Relaxed structures from a DFT study of Al substituting for Rh at the Σ5 (310)[001] symmetric tilt grain boundary in CsCl-type RhAl

They can include metastable forms and reference structures, such as a clean host or a free molecule. Learned potentials proposed many of the starting structures, and made any amorphous part.

A periodic cell (Al79Rh77), relaxed in r2SCAN with the first 24 atoms held:
156
Lattice="8.9356 0 0 0 9.419 0 0 0 25.4271" pbc="T T T"
Rh 0 4.357 0
Rh 2.979 4.357 0
Rh 5.957 4.357 0
Al 1.489 8.92 0
Al 4.468 8.92 0
Al 7.446 8.92 0
Rh 0 1.324 1.293
Rh 2.979 1.324 1.293
Rh 5.957 1.324 1.293
Al 1.489 6.071 1.302
Al 4.468 6.071 1.302
Al 7.446 6.071 1.302
Al 1.489 3.238 1.938
Al 4.468 3.238 1.938
Al 7.446 3.238 1.938
Al 1.489 3.238 23.49
Al 4.468 3.238 23.49
Al 7.446 3.238 23.49
Rh 0 1.324 24.134
Rh 2.979 1.324 24.134
Rh 5.957 1.324 24.134
Al 1.489 6.071 24.125
Al 4.468 6.071 24.125
Al 7.446 6.071 24.125
Rh 0 7.959 2.082
Rh 2.978 7.958 2.078
Rh 5.958 7.958 2.077
Al 1.489 0.44 3.053
Al 4.468 0.44 3.052
Al 7.446 0.44 3.054
Rh 0 5.099 3.061
Rh 2.978 5.1 3.061
Rh 5.957 5.1 3.061
Rh 0 2.344 4.022
Rh 2.977 2.345 4.016
Rh 5.958 2.345 4.016
Al 1.488 7.049 3.97
Al 4.468 7.049 3.968
Al 7.447 7.049 3.97
Al 1.488 4.193 4.949
Al 4.467 4.194 4.946
Al 7.447 4.193 4.949
Rh -0.001 8.921 4.96
Rh 2.978 8.922 4.951
Rh 5.957 8.922 4.951
Al 1.492 1.405 5.865
Al 4.467 1.409 5.851
Al 7.443 1.405 5.865
Rh -0.001 6.103 5.883
Rh 2.975 6.099 5.866
Rh 5.96 6.099 5.866
Rh 2.978 3.282 6.847
Rh 5.956 3.282 6.847
Al 1.486 7.976 6.839
Al 4.467 7.975 6.831
Al 7.449 7.976 6.839
Rh -0.001 3.286 6.858
Rh -0.001 0.462 7.748
Rh 2.994 0.462 7.739
Rh 5.94 0.462 7.739
Al 1.486 5.191 7.768
Al 4.467 5.184 7.758
Al 7.449 5.191 7.768
Al 1.49 2.332 8.742
Al 4.467 2.313 8.741
Al 7.445 2.332 8.742
Rh 2.977 7.037 8.698
Rh 5.957 7.037 8.698
Rh 8.935 7.076 8.816
Rh 2.99 4.257 9.641
Rh 5.944 4.256 9.641
Al 1.544 8.992 9.57
Al 7.391 8.992 9.57
Rh -0.001 4.275 9.658
Al 4.467 8.924 9.704
Rh 0 1.326 10.642
Rh 2.975 1.419 10.652
Rh 5.959 1.419 10.652
Al 1.554 6.048 10.721
Al 7.379 6.048 10.721
Al 4.468 6.182 10.8
Al 1.482 3.302 11.422
Al 4.466 3.325 11.425
Al 7.452 3.302 11.422
Rh 2.848 8.051 11.413
Rh 6.086 8.053 11.412
Al 8.934 8.102 11.552
Al 4.468 0.494 12.724
Rh 0 5.084 12.685
Rh 2.978 5.062 12.714
Rh 5.958 5.061 12.714
Al 1.53 0.625 12.801
Al 7.406 0.626 12.8
Rh 0.003 8.124 13.933
Al 1.499 3.376 14.03
Al 4.47 3.368 14.033
Al 7.441 3.375 14.03
Rh 2.976 8.119 14.001
Rh 5.967 8.119 14.002
Al 1.492 6.192 14.647
Al 4.47 6.201 14.648
Al 7.447 6.192 14.648
Rh 0.003 1.485 14.821
Rh 2.989 1.48 14.821
Rh 5.953 1.48 14.821
Rh 0.002 4.332 15.777
Rh 2.981 4.334 15.786
Rh 5.958 4.334 15.787
Al 1.49 8.992 15.77
Al 4.47 8.985 15.78
Al 7.45 8.992 15.77
Al 1.494 2.381 16.703
Al 4.469 2.383 16.709
Al 7.446 2.381 16.703
Rh 0.002 7.083 16.709
Rh 2.979 7.085 16.734
Rh 5.96 7.085 16.734
Rh 0.002 0.495 17.672
Rh 2.98 0.497 17.675
Rh 5.959 0.497 17.675
Al 1.491 5.229 17.668
Al 4.469 5.232 17.671
Al 7.447 5.229 17.668
Rh 0.002 3.319 18.582
Rh 2.979 3.32 18.585
Rh 5.959 3.319 18.585
Al 1.489 8.012 18.586
Al 4.469 8.012 18.591
Al 7.449 8.012 18.586
Al 1.49 1.428 19.559
Al 4.469 1.428 19.559
Al 7.447 1.429 19.559
Rh 0.001 6.127 19.564
Rh 2.978 6.127 19.57
Rh 5.959 6.127 19.57
Al 1.49 4.216 20.484
Al 4.469 4.216 20.484
Al 7.447 4.216 20.484
Rh 0.001 8.944 20.472
Rh 2.979 8.944 20.474
Rh 5.958 8.944 20.474
Rh 0 2.36 21.409
Rh 2.978 2.36 21.41
Rh 5.957 2.36 21.41
Al 1.489 7.067 21.46
Al 4.468 7.067 21.46
Al 7.447 7.067 21.46
Al 1.49 0.452 22.371
Al 4.468 0.452 22.37
Al 7.446 0.452 22.371
Rh 0 5.111 22.369
Rh 2.978 5.11 22.371
Rh 5.957 5.111 22.37
Rh 2.978 7.965 23.352
Rh 5.956 7.965 23.351
Rh 8.935 7.965 23.351

A periodic cell (Al79Rh77), relaxed in r2SCAN with the first 24 atoms held:
156
Lattice="8.9356 0 0 0 9.419 0 0 0 25.4271" pbc="T T T"
Rh 0 4.357 0
Rh 2.979 4.357 0
Rh 5.957 4.357 0
Al 1.489 8.92 0
Al 4.468 8.92 0
Al 7.446 8.92 0
Rh 0 1.324 1.293
Rh 2.979 1.324 1.293
Rh 5.957 1.324 1.293
Al 1.489 6.071 1.302
Al 4.468 6.071 1.302
Al 7.446 6.071 1.302
Al 1.489 3.238 1.938
Al 4.468 3.238 1.938
Al 7.446 3.238 1.938
Al 1.489 3.238 23.49
Al 4.468 3.238 23.49
Al 7.446 3.238 23.49
Rh 0 1.324 24.134
Rh 2.979 1.324 24.134
Rh 5.957 1.324 24.134
Al 1.489 6.071 24.125
Al 4.468 6.071 24.125
Al 7.446 6.071 24.125
Rh 0 7.962 2.068
Rh 2.978 7.961 2.067
Rh 5.958 7.961 2.067
Al 1.488 0.447 3.046
Al 4.468 0.446 3.045
Al 7.447 0.447 3.046
Rh 0 5.105 3.048
Rh 2.978 5.103 3.047
Rh 5.957 5.103 3.048
Rh -0.001 2.349 4.001
Rh 2.979 2.351 4.008
Rh 5.956 2.351 4.008
Al 1.489 7.06 3.955
Al 4.467 7.061 3.952
Al 7.446 7.06 3.955
Al 1.488 4.199 4.93
Al 4.467 4.2 4.934
Al 7.446 4.199 4.93
Rh -0.001 8.937 4.94
Rh 2.977 8.938 4.935
Rh 5.957 8.938 4.935
Rh -0.001 6.114 5.836
Rh 2.979 6.113 5.835
Rh 5.955 6.113 5.835
Al 1.488 1.416 5.859
Al 4.467 1.416 5.859
Al 7.446 1.416 5.859
Rh 2.979 3.296 6.829
Rh 5.955 3.296 6.829
Rh 8.935 3.29 6.807
Al 1.492 8.007 6.808
Al 4.467 8.011 6.797
Al 7.442 8.007 6.808
Rh 2.978 0.48 7.742
Rh 5.955 0.48 7.742
Al 1.492 5.203 7.72
Al 4.467 5.207 7.733
Al 7.442 5.203 7.72
Rh 8.935 0.483 7.753
Rh 2.99 7.077 8.648
Rh 5.943 7.077 8.648
Rh 8.934 7.075 8.64
Al 4.467 2.345 8.73
Al 1.484 2.351 8.73
Al 7.45 2.351 8.73
Rh 2.987 4.302 9.614
Rh 5.946 4.302 9.614
Rh 8.934 4.296 9.575
Al 1.488 8.993 9.653
Al 4.466 8.973 9.656
Al 7.445 8.993 9.654
Rh 2.983 1.456 10.631
Rh 5.949 1.455 10.63
Al 1.545 6.189 10.562
Al 7.388 6.189 10.562
Rh 8.934 1.483 10.681
Al 4.467 6.171 10.762
Al 1.492 3.378 11.392
Al 4.466 3.381 11.416
Al 7.439 3.376 11.393
Rh 8.934 8.006 11.377
Rh 2.973 8.077 11.414
Rh 5.959 8.076 11.414
Al 1.459 0.462 12.715
Al 4.468 0.502 12.715
Al 7.476 0.463 12.715
Rh 2.814 5.123 12.716
Rh 6.121 5.122 12.72
Al 8.934 5.777 12.716
Al 1.495 3.38 14.039
Al 4.47 3.384 14.015
Al 7.445 3.378 14.039
Rh 2.977 8.079 14.013
Rh 5.964 8.078 14.013
Rh 0.003 8.008 14.05
Rh 0.003 1.484 14.75
Al 4.47 6.174 14.668
Rh 2.987 1.458 14.799
Rh 5.954 1.457 14.799
Al 1.548 6.192 14.868
Al 7.391 6.192 14.869
Rh 2.99 4.303 15.815
Rh 5.949 4.303 15.815
Al 1.492 8.993 15.775
Al 4.47 8.974 15.772
Al 7.448 8.993 15.775
Rh 0.002 4.298 15.855
Al 4.47 2.347 16.699
Al 1.486 2.353 16.7
Al 7.452 2.353 16.7
Rh 0.002 7.076 16.789
Rh 2.993 7.079 16.781
Rh 5.947 7.079 16.781
Rh 0.001 0.484 17.675
Rh 2.981 0.482 17.686
Rh 5.958 0.482 17.686
Al 1.494 5.204 17.71
Al 4.47 5.208 17.696
Al 7.444 5.204 17.709
Rh 0.002 3.29 18.622
Rh 2.981 3.297 18.599
Rh 5.957 3.297 18.599
Al 1.495 8.008 18.62
Al 4.469 8.012 18.631
Al 7.444 8.008 18.62
Al 1.489 1.417 19.57
Al 4.468 1.417 19.57
Al 7.448 1.417 19.57
Rh 0.001 6.115 19.593
Rh 2.981 6.114 19.593
Rh 5.957 6.114 19.593
Al 1.489 4.199 20.499
Al 4.468 4.201 20.494
Al 7.447 4.199 20.498
Rh 0.001 8.938 20.488
Rh 2.978 8.938 20.493
Rh 5.959 8.938 20.493
Rh 0 2.349 21.426
Rh 2.979 2.351 21.419
Rh 5.956 2.351 21.419
Al 1.489 7.06 21.473
Al 4.468 7.06 21.475
Al 7.447 7.06 21.473
Al 1.489 0.448 22.382
Al 4.468 0.447 22.382
Al 7.447 0.448 22.382
Rh 0 5.105 22.38
Rh 2.979 5.103 22.38
Rh 5.957 5.103 22.38
Rh 2.977 7.961 23.36
Rh 5.957 7.962 23.36
Rh 8.935 7.962 23.358

A periodic cell (Al79Rh77), relaxed in r2SCAN with the first 24 atoms held:
156
Lattice="8.9356 0 0 0 9.419 0 0 0 25.4271" pbc="T T T"
Rh 0 4.357 0
Rh 2.979 4.357 0
Rh 5.957 4.357 0
Al 1.489 8.92 0
Al 4.468 8.92 0
Al 7.446 8.92 0
Rh 0 1.324 1.293
Rh 2.979 1.324 1.293
Rh 5.957 1.324 1.293
Al 1.489 6.071 1.302
Al 4.468 6.071 1.302
Al 7.446 6.071 1.302
Al 1.489 3.238 1.938
Al 4.468 3.238 1.938
Al 7.446 3.238 1.938
Al 1.489 3.238 23.49
Al 4.468 3.238 23.49
Al 7.446 3.238 23.49
Rh 0 1.324 24.134
Rh 2.979 1.324 24.134
Rh 5.957 1.324 24.134
Al 1.489 6.071 24.125
Al 4.468 6.071 24.125
Al 7.446 6.071 24.125
Rh 0 7.965 2.077
Rh 2.978 7.966 2.078
Rh 5.957 7.966 2.078
Al 1.488 0.453 3.055
Al 4.468 0.453 3.055
Al 7.447 0.453 3.056
Rh -0.001 5.112 3.057
Rh 2.977 5.111 3.053
Rh 5.958 5.112 3.054
Rh -0.001 2.361 4.021
Rh 2.976 2.36 4.014
Rh 5.958 2.361 4.014
Al 1.488 7.068 3.966
Al 4.467 7.069 3.965
Al 7.447 7.069 3.966
Al 1.489 4.219 4.94
Al 4.467 4.22 4.928
Al 7.445 4.219 4.94
Rh 2.975 8.949 4.957
Rh 5.959 8.949 4.957
Rh -0.001 8.951 4.969
Al 1.484 1.431 5.872
Al 4.467 1.433 5.859
Al 7.449 1.431 5.872
Rh -0.001 6.132 5.862
Rh 2.978 6.128 5.852
Rh 5.956 6.127 5.852
Rh 2.986 3.321 6.829
Rh 5.948 3.321 6.829
Rh 8.935 3.327 6.846
Al 1.489 8.016 6.834
Al 4.467 8.013 6.832
Al 7.445 8.016 6.835
Al 4.467 5.209 7.741
Rh 2.987 0.507 7.755
Rh 5.947 0.507 7.755
Rh 8.935 0.54 7.825
Al 1.488 5.231 7.759
Al 7.446 5.231 7.759
Al 1.52 2.428 8.694
Al 7.414 2.428 8.694
Rh 2.996 7.059 8.684
Rh 5.937 7.058 8.684
Rh 8.935 7.09 8.695
Al 4.466 2.372 8.765
Rh 2.985 4.335 9.645
Rh 5.949 4.334 9.645
Al 1.57 8.903 9.57
Al 7.363 8.903 9.57
Rh -0.001 4.334 9.664
Al 4.466 9.012 9.668
Rh 2.859 1.484 10.622
Rh 6.069 1.484 10.621
Al 0 1.318 10.689
Al 1.469 6.218 10.822
Al 4.467 6.189 10.814
Al 7.464 6.217 10.822
Al 4.466 3.334 11.412
Al 1.535 3.445 11.422
Al 7.399 3.442 11.422
Rh 2.975 8.121 11.418
Rh 5.958 8.122 11.418
Rh 8.934 8.291 11.369
Al 4.469 0.492 12.731
Rh 0 5.014 12.754
Rh 2.988 5.077 12.757
Rh 5.949 5.076 12.757
Al 1.567 0.435 12.855
Al 7.372 0.435 12.854
Al 1.5 3.29 14.014
Al 4.47 3.313 14.019
Al 7.441 3.289 14.014
Rh 0.003 8.025 14
Rh 3 8.041 14.032
Rh 5.942 8.041 14.033
Al 1.494 6.135 14.677
Al 4.47 6.13 14.703
Al 7.446 6.135 14.677
Rh 0.003 1.406 14.797
Rh 2.995 1.417 14.831
Rh 5.947 1.417 14.831
Rh 0.002 4.268 15.78
Rh 2.978 4.269 15.789
Rh 5.962 4.269 15.789
Al 1.491 8.923 15.775
Al 4.471 8.93 15.801
Al 7.45 8.923 15.775
Al 1.49 2.326 16.698
Al 4.47 2.332 16.714
Al 7.449 2.326 16.698
Rh 0.002 7.03 16.742
Rh 2.98 7.029 16.756
Rh 5.96 7.029 16.756
Rh 0.002 0.454 17.668
Rh 2.978 0.451 17.685
Rh 5.961 0.451 17.685
Al 1.49 5.18 17.672
Al 4.469 5.18 17.676
Al 7.449 5.18 17.673
Rh 0.002 3.279 18.584
Rh 2.978 3.279 18.588
Rh 5.961 3.279 18.588
Al 1.49 7.974 18.599
Al 4.469 7.972 18.604
Al 7.449 7.973 18.599
Al 1.489 1.397 19.561
Al 4.469 1.396 19.563
Al 7.448 1.397 19.561
Rh 0.001 6.092 19.574
Rh 2.978 6.091 19.579
Rh 5.958 6.091 19.579
Al 1.49 4.188 20.488
Al 4.469 4.187 20.487
Al 7.447 4.188 20.488
Rh 0.001 8.92 20.475
Rh 2.979 8.918 20.482
Rh 5.958 8.918 20.482
Rh 0 2.339 21.41
Rh 2.978 2.339 21.411
Rh 5.957 2.339 21.411
Al 1.49 7.047 21.463
Al 4.468 7.046 21.464
Al 7.447 7.047 21.463
Al 1.49 0.44 22.376
Al 4.468 0.439 22.376
Al 7.447 0.44 22.375
Rh 0 5.097 22.372
Rh 2.978 5.096 22.375
Rh 5.957 5.096 22.375
Rh 0 7.958 23.352
Rh 2.978 7.958 23.353
Rh 5.958 7.958 23.353

A periodic cell (Al79Rh77), relaxed in r2SCAN with the first 24 atoms held:
156
Lattice="8.9356 0 0 0 9.419 0 0 0 25.4271" pbc="T T T"
Rh 0 4.357 0
Rh 2.979 4.357 0
Rh 5.957 4.357 0
Al 1.489 8.92 0
Al 4.468 8.92 0
Al 7.446 8.92 0
Rh 0 1.324 1.293
Rh 2.979 1.324 1.293
Rh 5.957 1.324 1.293
Al 1.489 6.071 1.302
Al 4.468 6.071 1.302
Al 7.446 6.071 1.302
Al 1.489 3.238 1.938
Al 4.468 3.238 1.938
Al 7.446 3.238 1.938
Al 1.489 3.238 23.49
Al 4.468 3.238 23.49
Al 7.446 3.238 23.49
Rh 0 1.324 24.134
Rh 2.979 1.324 24.134
Rh 5.957 1.324 24.134
Al 1.489 6.071 24.125
Al 4.468 6.071 24.125
Al 7.446 6.071 24.125
Rh 0 7.963 2.076
Rh 2.977 7.964 2.069
Rh 5.959 7.964 2.07
Al 1.488 0.446 3.055
Al 4.468 0.447 3.054
Al 7.447 0.446 3.056
Rh -0.001 5.106 3.058
Rh 2.978 5.104 3.052
Rh 5.957 5.104 3.053
Al 4.468 7.072 3.945
Rh 2.977 2.35 4.017
Rh 0 2.353 4.024
Rh 5.958 2.35 4.017
Al 1.488 7.064 3.961
Al 7.447 7.064 3.962
Al 1.486 4.199 4.941
Al 4.467 4.198 4.938
Al 7.449 4.198 4.941
Rh -0.001 8.937 4.96
Rh 2.977 8.935 4.952
Rh 5.958 8.935 4.952
Rh 2.995 6.122 5.833
Rh 5.939 6.122 5.832
Al 1.483 1.42 5.873
Al 4.467 1.41 5.865
Al 7.451 1.421 5.873
Rh 0 6.119 5.851
Rh 2.985 3.294 6.841
Rh 5.949 3.294 6.841
Al 1.481 7.995 6.849
Al 4.467 7.99 6.839
Al 7.454 7.995 6.849
Rh -0.001 3.331 6.905
Al 1.568 5.241 7.663
Al 7.366 5.241 7.663
Rh -0.001 0.47 7.761
Rh 2.984 0.467 7.752
Rh 5.951 0.467 7.752
Al 4.467 5.203 7.785
Al 1.526 2.307 8.726
Al 7.409 2.307 8.726
Rh -0.001 6.953 8.732
Rh 2.978 7.066 8.704
Rh 5.955 7.066 8.704
Al 4.467 2.378 8.753
Al -0.001 4.381 9.542
Rh 2.9 4.321 9.655
Rh 6.035 4.321 9.656
Al 1.483 8.964 9.659
Al 4.467 8.995 9.65
Al 7.451 8.964 9.659
Rh 2.975 1.482 10.644
Rh 5.958 1.482 10.645
Rh 8.934 1.478 10.616
Al 4.467 6.179 10.793
Al 1.53 6.21 10.887
Al 7.405 6.21 10.887
Al 4.466 3.389 11.397
Rh 2.994 8.135 11.425
Rh 5.939 8.135 11.426
Rh 8.935 8.098 11.421
Al 1.476 3.345 11.462
Al 7.458 3.345 11.462
Al 1.48 0.504 12.723
Al 4.468 0.515 12.734
Al 7.457 0.503 12.723
Rh 0 5.085 12.788
Rh 2.981 5.07 12.759
Rh 5.954 5.069 12.759
Al 4.469 3.34 14.023
Al 1.48 3.35 14.05
Al 7.459 3.35 14.05
Rh 0.003 8.083 14.015
Rh 2.979 8.086 14.014
Rh 5.962 8.086 14.014
Al 1.493 6.175 14.691
Al 4.469 6.175 14.676
Al 7.446 6.175 14.691
Rh 0.003 1.444 14.809
Rh 2.981 1.45 14.801
Rh 5.961 1.45 14.801
Rh 0.001 4.303 15.818
Rh 2.983 4.303 15.794
Rh 5.956 4.303 15.793
Al 1.492 8.963 15.779
Al 4.47 8.963 15.776
Al 7.448 8.963 15.779
Al 1.49 2.351 16.701
Al 4.469 2.35 16.693
Al 7.449 2.351 16.701
Rh 2.981 7.061 16.749
Rh 5.959 7.061 16.749
Rh 0.002 7.064 16.751
Rh 0.001 0.476 17.68
Rh 2.98 0.477 17.677
Rh 5.958 0.477 17.677
Al 1.493 5.208 17.682
Al 4.469 5.208 17.677
Al 7.445 5.208 17.682
Rh 0.001 3.298 18.593
Rh 2.981 3.299 18.584
Rh 5.957 3.299 18.584
Al 1.491 7.997 18.6
Al 4.469 7.997 18.599
Al 7.447 7.997 18.6
Al 1.49 1.415 19.562
Al 4.468 1.415 19.56
Al 7.447 1.415 19.561
Rh 0 6.112 19.579
Rh 2.979 6.111 19.579
Rh 5.957 6.111 19.58
Al 1.49 4.201 20.487
Al 4.468 4.201 20.486
Al 7.447 4.201 20.487
Rh 0.001 8.933 20.48
Rh 2.979 8.933 20.48
Rh 5.958 8.933 20.48
Rh 0 2.351 21.413
Rh 2.979 2.35 21.411
Rh 5.957 2.35 21.411
Al 1.49 7.058 21.465
Al 4.468 7.058 21.465
Al 7.447 7.058 21.465
Al 1.489 0.447 22.375
Al 4.468 0.447 22.375
Al 7.447 0.447 22.375
Rh 0 5.104 22.374
Rh 2.979 5.103 22.375
Rh 5.957 5.103 22.374
Rh -0.001 7.962 23.354
Rh 2.978 7.962 23.353
Rh 5.956 7.962 23.353

A periodic cell (Al79Rh77), relaxed in r2SCAN with the first 24 atoms held:
156
Lattice="8.9356 0 0 0 9.419 0 0 0 25.4271" pbc="T T T"
Rh 0 4.357 0
Rh 2.979 4.357 0
Rh 5.957 4.357 0
Al 1.489 8.92 0
Al 4.468 8.92 0
Al 7.446 8.92 0
Rh 0 1.324 1.293
Rh 2.979 1.324 1.293
Rh 5.957 1.324 1.293
Al 1.489 6.071 1.302
Al 4.468 6.071 1.302
Al 7.446 6.071 1.302
Al 1.489 3.238 1.938
Al 4.468 3.238 1.938
Al 7.446 3.238 1.938
Al 1.489 3.238 23.49
Al 4.468 3.238 23.49
Al 7.446 3.238 23.49
Rh 0 1.324 24.134
Rh 2.979 1.324 24.134
Rh 5.957 1.324 24.134
Al 1.489 6.071 24.125
Al 4.468 6.071 24.125
Al 7.446 6.071 24.125
Rh 0.011 7.957 2.074
Rh 2.988 7.956 2.072
Rh 5.967 7.956 2.07
Al 1.502 0.436 3.048
Al 4.479 0.436 3.047
Al 7.459 0.436 3.046
Rh 0.01 5.089 3.045
Rh 2.989 5.093 3.05
Rh 5.968 5.093 3.052
Rh 0.021 2.331 4.014
Rh 2.999 2.331 4.011
Rh 5.979 2.332 4.014
Al 1.51 7.042 3.957
Al 4.489 7.044 3.957
Al 7.467 7.043 3.956
Al 1.514 4.176 4.932
Al 4.492 4.178 4.934
Al 7.472 4.177 4.933
Rh 0.027 8.913 4.949
Rh 3.005 8.913 4.942
Rh 5.987 8.914 4.938
Rh 0.03 6.081 5.836
Rh 3.012 6.087 5.84
Rh 5.994 6.087 5.845
Al 1.519 1.385 5.867
Al 4.499 1.384 5.865
Al 7.483 1.387 5.863
Rh 0.033 3.262 6.838
Rh 3.017 3.259 6.823
Rh 5.995 3.265 6.833
Al 1.522 7.971 6.816
Al 4.523 7.975 6.804
Al 7.486 7.969 6.818
Rh 3.018 0.436 7.748
Rh 6.014 0.44 7.743
Al 1.529 5.163 7.709
Al 4.523 5.173 7.731
Al 7.485 5.172 7.739
Rh 0.041 0.433 7.768
Rh 3.05 7.037 8.633
Al 1.529 2.302 8.723
Al 4.526 2.286 8.722
Al 7.485 2.305 8.731
Rh 0.042 7.044 8.694
Rh 6.024 7.03 8.685
Rh 3.054 4.207 9.579
Rh 6.003 4.249 9.626
Rh 0.03 4.274 9.618
Al 4.563 8.947 9.609
Al 1.492 8.915 9.711
Al 7.541 8.916 9.726
Al 1.642 6.011 10.415
Rh 0.052 1.415 10.623
Rh 3.023 1.395 10.635
Rh 6.013 1.397 10.648
Al 4.549 6.107 10.707
Al 7.51 6.156 10.742
Rh 3.073 8.008 11.33
Al 1.54 3.324 11.398
Al 4.506 3.307 11.409
Al 7.479 3.313 11.406
Rh 6.017 8.034 11.427
Al 1.132 7.271 12.439
Al 4.434 0.505 12.727
Al 7.45 0.549 12.715
Al 1.471 0.624 12.736
Rh 2.94 5.128 12.66
Rh 5.944 5.074 12.682
Rh 8.916 5.061 12.688
Al 1.468 3.402 14.027
Al 4.409 3.407 14.021
Al 7.373 3.379 14.029
Rh 2.881 8.136 14.02
Rh 5.888 8.149 14.013
Rh 8.797 8.212 14.057
Al 4.423 6.215 14.64
Al 7.381 6.204 14.654
Rh 2.93 1.506 14.814
Rh 5.892 1.505 14.813
Rh 8.879 1.521 14.822
Al 1.436 6.189 14.822
Rh 8.884 4.347 15.786
Rh 2.942 4.351 15.809
Rh 5.907 4.355 15.792
Al 1.428 9.039 15.811
Al 4.416 9.02 15.8
Al 7.338 9.05 15.845
Al 1.446 2.399 16.706
Al 4.426 2.398 16.706
Al 7.395 2.4 16.706
Rh 2.934 7.112 16.748
Rh 5.905 7.104 16.75
Rh 8.874 7.105 16.75
Rh 2.936 0.516 17.691
Rh 5.904 0.521 17.705
Rh 8.889 0.516 17.694
Al 1.446 5.241 17.687
Al 4.43 5.244 17.685
Al 7.402 5.242 17.68
Rh 2.943 3.329 18.598
Rh 5.921 3.332 18.596
Rh 8.899 3.332 18.591
Al 1.45 8.028 18.605
Al 4.433 8.027 18.611
Al 7.403 8.028 18.613
Al 1.458 1.443 19.572
Al 4.432 1.446 19.579
Al 7.415 1.444 19.575
Rh 2.946 6.14 19.576
Rh 5.926 6.137 19.582
Rh 8.904 6.138 19.58
Al 1.465 4.224 20.491
Al 4.443 4.225 20.492
Al 7.423 4.224 20.491
Rh 2.952 8.955 20.484
Rh 5.93 8.955 20.49
Rh 8.91 8.954 20.486
Rh 2.956 2.368 21.42
Rh 5.936 2.368 21.419
Rh 8.915 2.368 21.417
Al 1.469 7.073 21.468
Al 4.447 7.073 21.468
Al 7.427 7.074 21.47
Al 1.478 0.455 22.377
Al 4.455 0.456 22.378
Al 7.435 0.456 22.378
Rh 2.968 5.116 22.374
Rh 5.947 5.114 22.376
Rh 8.925 5.114 22.376
Rh 2.968 7.966 23.356
Rh 5.947 7.967 23.358
Rh 8.925 7.966 23.358
